Relaxed surfaces of Y3GeTe2 (Immm)

Miller indices refer to the conventional cell with roughly a = 4.3 Å, b = 6.1 Å, c = 13.1 Å. A slab's termination, or an adsorbate's site, needn't be the most stable one. Unless it was free, the lattice is the bulk crystal's, which may come from another functional.

A (010) slab (5 Ge, 10 Te and 15 Y atoms), relaxed in r2SCAN+rVV10:
30
Lattice="4.2596 0 0 0 13.0152 0 0 0 27.3637" pbc="T T F"
Te 2.13 2.208 7.431
Te 2.13 10.808 7.431
Y 0 4.595 7.731
Ge 2.13 6.508 7.708
Y 0 8.42 7.731
Y 0 0 7.972
Y 2.13 1.923 10.642
Y 2.13 11.092 10.642
Ge 0 0 10.735
Te 0 4.247 10.667
Y 2.13 6.508 10.733
Te 0 8.768 10.667
Y 0 0 13.682
Te 2.13 2.242 13.682
Y 0 4.59 13.682
Ge 2.13 6.508 13.682
Y 0 8.425 13.682
Te 2.13 10.773 13.682
Ge 0 0 16.629
Y 2.13 6.508 16.631
Y 2.13 1.923 16.721
Te 0 4.247 16.696
Te 0 8.768 16.696
Y 2.13 11.092 16.721
Y 0 0 19.392
Y 0 4.595 19.633
Y 0 8.42 19.633
Ge 2.13 6.508 19.656
Te 2.13 2.208 19.932
Te 2.13 10.808 19.932

A (001) slab (2 Ge, 4 Te and 6 Y atoms), relaxed in r2SCAN+rVV10:
12
Lattice="4.2596 0 0 0 6.0319 0 0 0 26.3158" pbc="T T F"
Te 2.13 0 7.565
Y 2.13 3.016 8.172
Y 0 0 9.841
Ge 0 3.016 9.945
Y 2.13 3.016 11.886
Te 2.13 0 12.122
Te 0 3.016 14.193
Y 0 0 14.43
Ge 2.13 0 16.371
Y 2.13 3.016 16.475
Y 0 0 18.143
Te 0 3.016 18.751

A (103) slab (5 Ge, 10 Te and 15 Y atoms), relaxed in r2SCAN+rVV10:
30
Lattice="6.0319 0 0 -3.0159 9.1199 0 0 0 27.8269" pbc="T T F"
Te 3.016 0.062 7.605
Te 3.016 6.245 7.679
Ge 0 3.167 7.824
Y 0 5.96 7.937
Y 3.016 3.151 7.98
Y 0 0.306 8.104
Y 0 2.998 10.723
Y 3.016 0.165 10.833
Ge 0 0.151 10.878
Te 0 6.177 10.882
Te 3.016 3.272 10.975
Y 3.016 6.43 11.022
Y 0 0.031 13.724
Te 0 3.198 13.874
Y 0 6.303 13.913
Ge 3.016 6.303 13.913
Te 3.016 0.287 13.953
Y 3.016 3.455 14.103
Y 3.016 6.176 16.805
Te 0 0.214 16.851
Ge 3.016 3.335 16.949
Te 0 6.428 16.945
Y 0 3.321 16.994
Y 3.016 0.488 17.104
Y 3.016 3.18 19.723
Y 0 0.335 19.846
Y 0 6.646 19.89
Ge 3.016 0.318 20.003
Te 3.016 6.361 20.148
Te 0 3.423 20.222

A (105) slab (5 Ge, 10 Te and 15 Y atoms), relaxed in r2SCAN+rVV10:
30
Lattice="6.0319 0 0 -3.0159 12.48 0 0 0 25.8101" pbc="T T F"
Te 0 7.598 7.469
Y 3.016 7.826 8.047
Ge 3.016 10.556 8.485
Y 0 10.468 8.623
Te 3.016 1.011 9.094
Y 0 0.717 9.393
Te 0 3.808 9.742
Y 3.016 3.915 10.243
Y 0 6.787 10.523
Ge 3.016 6.766 10.638
Y 3.016 9.602 11.224
Te 0 9.784 11.543
Te 0 0.121 12.284
Y 3.016 0.355 12.36
Y 0 3.152 12.905
Ge 3.016 3.152 12.905
Y 3.016 5.949 13.45
Te 0 6.183 13.526
Te 3.016 9.001 14.267
Y 0 9.182 14.587
Ge 0 12.018 15.172
Y 3.016 11.997 15.287
Y 3.016 2.389 15.568
Te 0 2.496 16.068
Y 0 5.587 16.417
Te 3.016 5.293 16.716
Y 3.016 8.317 17.187
Ge 0 8.228 17.325
Y 0 10.958 17.763
Te 3.016 11.186 18.341
